Relaxed surfaces of Pt2PdSi (Cmcm)

Miller indices refer to the conventional cell with roughly a = 3.9 Å, b = 15.8 Å, c = 3.9 Å. A slab's termination, or an adsorbate's site, needn't be the most stable one. Unless it was free, the lattice is the bulk crystal's, which may come from another functional.

A (010) slab (8 Pd, 16 Pt and 8 Si atoms), relaxed in r2SCAN:
32
Lattice="5.5961 0 0 0.0594 5.5958 0 0 0 27.8413" pbc="T T F"
Pt 1.69 0.293 7.236
Pd 4.521 1.087 7.18
Pd 2.513 3.116 7.173
Pt 5.345 3.909 7.236
Si 0.721 2.102 8.432
Si 3.546 4.897 8.432
Pt 2.104 0.701 9.996
Pt 4.898 0.706 9.96
Pt 2.138 3.495 9.962
Pt 4.932 3.5 9.996
Si 3.518 2.101 11.45
Si 0.75 4.898 11.448
Pd 2.106 0.703 12.842
Pt 4.904 0.7 12.839
Pt 2.132 3.501 12.841
Pd 4.93 3.498 12.842
Pd 0.718 2.099 14.955
Pt 3.516 2.102 14.959
Pt 0.751 4.897 14.956
Pd 3.549 4.9 14.955
Si 4.902 0.701 16.348
Si 2.134 3.5 16.35
Pt 0.72 2.101 17.802
Pt 3.522 2.096 17.837
Pt 0.746 4.903 17.836
Pt 3.548 4.898 17.802
Si 2.103 0.7 19.366
Si 4.934 3.501 19.366
Pd 3.899 1.715 20.618
Pt 1.134 2.509 20.562
Pt 3.134 4.489 20.562
Pd 0.371 5.281 20.625

A (151) slab (10 Pd, 20 Pt and 10 Si atoms), relaxed in r2SCAN:
40
Lattice="5.5961 0 0 -1.4733 10.5054 0 0 0 22.9985" pbc="T T F"
Pd 2.039 4.585 7.239
Si 3.556 2.631 7.298
Pt 4.84 4.637 7.285
Pt 2.187 0.635 7.356
Pt 4.932 0.624 7.353
Si 2.046 9.12 7.376
Pt 0.705 7.07 7.534
Pd 3.456 7.105 7.5
Pt 2.107 2.775 9.249
Si 0.755 0.787 9.281
Pd 4.922 2.758 9.287
Si -0.695 7.198 9.444
Pt 0.674 9.235 9.408
Pt 3.494 9.199 9.37
Pd 0.708 5.235 9.651
Pt 3.506 5.254 9.663
Pt 4.976 0.844 11.256
Pd 2.168 0.884 11.269
Si 2.103 9.403 11.384
Pt 0.715 7.363 11.49
Pt 3.526 7.387 11.509
Si 2.138 5.347 11.614
Pt 0.739 3.401 11.742
Pd 3.547 3.361 11.729
Pt 0.736 9.496 13.335
Pd 3.534 9.515 13.348
Pt 3.567 5.515 13.591
Pt 0.748 5.551 13.628
Si -0.659 7.552 13.554
Pd 0.793 1.487 13.711
Pt 3.608 1.469 13.749
Si 4.96 3.458 13.717
Pd 0.786 7.645 15.499
Pt 3.536 7.68 15.464
Pt 0.783 3.62 15.646
Pt 3.528 3.61 15.642
Si 2.196 5.63 15.623
Si 2.159 1.614 15.701
Pt -0.599 10.113 15.713
Pd 2.203 10.165 15.76

A (110) slab (6 Pd, 12 Pt and 6 Si atoms), relaxed in r2SCAN with the first 8 atoms held:
24
Lattice="3.936 0 0 0 8.0866 0 0 0 25.1464" pbc="T T F"
Pt 0.984 5.275 10.996
Si 2.952 3.834 11.361
Pt 0.984 2.493 11.702
Pt 2.952 0.443 12.222
Si 0.984 7.188 12.562
Pt 2.952 5.747 12.928
Pd 2.952 2.985 13.629
Pd 0.984 0.929 14.151
Pt 0.984 4.084 7.376
Si 2.952 2.715 7.516
Pt 0.984 1.363 7.865
Pt 2.952 7.506 8.427
Si 0.984 6.185 8.575
Pt 2.952 4.78 9.113
Pd 2.952 1.976 9.79
Pd 0.984 8.004 10.307
Pt 0.984 6.256 14.832
Si 2.952 4.843 15.204
Pt 0.984 3.498 15.536
Pt 2.952 1.419 16.086
Si 0.984 0.073 16.475
Pt 2.952 6.771 16.707
Pd 2.952 3.999 17.381
Pd 0.984 1.99 17.86

A (130) slab (8 Pd, 16 Pt and 8 Si atoms), relaxed in r2SCAN:
32
Lattice="3.936 0 0 0 9.851 0 0 0 25.6596" pbc="T T F"
Pt 2.952 2.815 7.304
Pd 2.952 5.611 7.532
Pt 0.984 9.154 7.484
Si 0.984 1.682 7.922
Si 2.952 7.949 8.132
Pd 0.984 4.034 8.751
Pt 2.952 0.517 8.902
Pt 0.984 6.815 8.987
Pt 2.952 5.178 10.342
Pt 0.984 1.724 10.45
Pd 2.952 8.043 10.578
Si 0.984 4.083 11.168
Si 2.952 0.518 11.328
Pd 0.984 6.402 11.904
Pt 2.952 2.893 12.044
Pt 0.984 9.257 12.152
Pt 2.952 7.61 13.508
Pt 0.984 4.123 13.616
Pd 2.952 0.614 13.755
Si 0.984 6.499 14.331
Si 2.952 2.934 14.491
Pd 0.984 8.825 15.081
Pt 2.952 5.292 15.21
Pt 0.984 1.838 15.317
Pt 2.952 0.201 16.673
Pt 0.984 6.499 16.757
Pd 2.952 2.983 16.909
Si 0.984 8.919 17.528
Si 2.952 5.334 17.737
Pd 0.984 1.405 18.128
Pt 2.952 7.713 18.176
Pt 0.984 4.201 18.356
